Relaxed structures: I4/mmm HfH2(101) on I41/amd HfSiO4(100)

4 cells of HfH2(101) on 1 of HfSiO4(100), with [1-3-1] along [001]; the film is strained by +4.9% and −2.1% in the plane and −1.2% along its normal. The learned potential PET-MAD placed the film on the substrate, for up to three pairs of terminations. DFT then relaxed up to 6 Å on each side of the interface, with the rest of the substrate held and the rest of the film rigid, and the same atoms of each slab alone.

The interface (32 H, 28 Hf, 48 O and 12 Si atoms), relaxed in r2SCAN+rVV10:
120
Lattice="5.9625 0 0 0 6.557 0 0 0 43.2" pbc="T T F"
O 5.711 0.001 6.745
O 4.722 3.277 6.745
O 3.362 1.182 7.798
O 1.109 2.094 7.796
Si 5.926 3.277 7.801
O 1.108 4.462 7.795
O 3.361 5.371 7.796
Si 4.507 6.555 7.802
Hf 3.05 3.277 7.979
Hf 1.419 6.556 7.978
O 5.487 6.555 9.15
O 4.947 3.279 9.15
O 2.587 3.279 9.997
O 1.883 6.555 9.998
Hf 5.941 0 11.202
O 4.043 1.214 11.213
O 0.427 2.063 11.214
Si 1.5 3.277 11.21
Hf 4.493 3.279 11.202
O 0.428 4.492 11.214
O 4.044 5.342 11.213
Si 2.972 6.556 11.21
O 1.904 0 12.425
O 2.567 3.279 12.425
O 5.549 0 13.277
O 4.886 3.279 13.277
Hf 1.491 0 14.49
Si 4.472 0 14.49
O 3.395 1.213 14.49
O 1.077 2.065 14.49
Si 0 3.279 14.49
Hf 2.981 3.279 14.49
O 1.077 4.492 14.49
O 3.395 5.344 14.49
O 5.549 0 15.704
O 4.886 3.279 15.704
O 1.904 0 16.555
O 2.567 3.279 16.555
Hf 0 0 17.769
Si 2.981 0 17.769
O 4.058 1.213 17.769
O 0.414 2.065 17.769
Si 1.491 3.279 17.769
Hf 4.472 3.279 17.769
O 0.414 4.492 17.769
O 4.058 5.344 17.769
O 1.904 0 18.982
O 2.567 3.279 18.982
O 5.549 0 19.834
O 4.886 3.279 19.834
Hf 1.496 0 21.043
Si 4.476 0 21.047
O 1.071 2.063 21.04
O 1.071 4.494 21.041
O 3.402 1.212 21.053
Hf 2.981 3.278 21.052
Si 5.959 3.278 21.052
O 3.402 5.344 21.054
O 5.562 0 22.255
O 4.896 3.278 22.278
O 1.911 0.001 23.119
O 2.526 3.277 23.098
Hf 0.033 0 24.303
Si 3.007 0 24.322
O 4.087 1.209 24.289
Si 1.48 3.278 24.337
O 4.088 5.349 24.285
O 0.406 2.063 24.396
Hf 4.445 3.279 24.366
O 0.405 4.493 24.391
O 2.605 3.285 25.488
O 1.955 6.553 25.546
H 5.538 0.002 26.369
H 3.55 1.579 27.013
H 0.561 3.289 27.017
H 3.545 5.001 27.019
Hf 2.583 3.284 27.607
Hf 2.438 0.015 27.661
Hf 5.464 1.649 27.688
Hf 5.457 4.923 27.682
H 1.453 1.682 28.238
H 1.451 4.92 28.228
H 4.392 0.023 28.342
H 4.473 3.299 28.365
H 2.283 0.09 29.7
H 5.287 1.717 29.677
H 2.303 3.367 29.684
H 5.283 5.009 29.674
Hf 4.229 0.103 30.385
Hf 1.264 1.745 30.366
Hf 4.224 3.383 30.382
Hf 1.26 5.012 30.362
H 0.196 0.117 31.005
H 3.18 1.756 31.012
H 0.193 3.395 31.009
H 3.177 5.035 31.013
H 3.92 0.201 32.389
H 0.939 1.84 32.389
H 3.92 3.479 32.389
H 0.939 5.119 32.389
Hf 5.862 0.217 33.028
Hf 2.88 1.856 33.028
Hf 5.862 3.495 33.028
Hf 2.88 5.135 33.028
H 1.829 0.229 33.737
H 4.81 1.868 33.737
H 1.829 3.507 33.737
H 4.81 5.146 33.737
H 5.612 0.298 35.087
H 2.631 1.937 35.087
H 5.612 3.576 35.087
H 2.631 5.215 35.087
Hf 1.57 0.302 35.736
Hf 4.551 1.942 35.736
Hf 1.57 3.581 35.736
Hf 4.551 5.22 35.736
H 3.533 0.307 36.511
H 0.552 1.947 36.511
H 3.533 3.586 36.511
H 0.552 5.225 36.511

The strained slab of I4/mmm HfH2(101) alone (32 H and 16 Hf atoms), relaxed in r2SCAN+rVV10:
48
Lattice="5.9625 0 0 0 6.557 0 0 0 23.04" pbc="T T F"
H 0.871 0.016 6.689
H 3.852 1.656 6.689
H 0.871 3.295 6.689
H 3.852 4.934 6.689
Hf 2.845 0.014 7.511
Hf 5.826 1.654 7.511
Hf 2.845 3.293 7.511
Hf 5.826 4.932 7.511
H 4.769 0.027 8.112
H 1.788 1.666 8.112
H 4.769 3.306 8.112
H 1.788 4.945 8.112
H 2.566 0.079 9.476
H 5.548 1.719 9.476
H 2.566 3.358 9.476
H 5.548 4.997 9.476
Hf 4.477 0.096 10.186
Hf 1.496 1.736 10.186
Hf 4.477 3.375 10.186
Hf 1.496 5.014 10.186
H 0.445 0.107 10.824
H 3.426 1.746 10.824
H 0.445 3.385 10.824
H 3.426 5.024 10.824
H 4.156 0.164 12.204
H 1.175 1.803 12.204
H 4.156 3.443 12.204
H 1.175 5.082 12.204
Hf 0.135 0.18 12.843
Hf 3.117 1.819 12.843
Hf 0.135 3.458 12.843
Hf 3.117 5.098 12.843
H 2.065 0.192 13.552
H 5.046 1.831 13.552
H 2.065 3.47 13.552
H 5.046 5.109 13.552
H 5.848 0.261 14.902
H 2.867 1.9 14.902
H 5.848 3.539 14.902
H 2.867 5.179 14.902
Hf 1.806 0.266 15.551
Hf 4.787 1.905 15.551
Hf 1.806 3.544 15.551
Hf 4.787 5.183 15.551
H 3.769 0.27 16.326
H 0.788 1.91 16.326
H 3.769 3.549 16.326
H 0.788 5.188 16.326
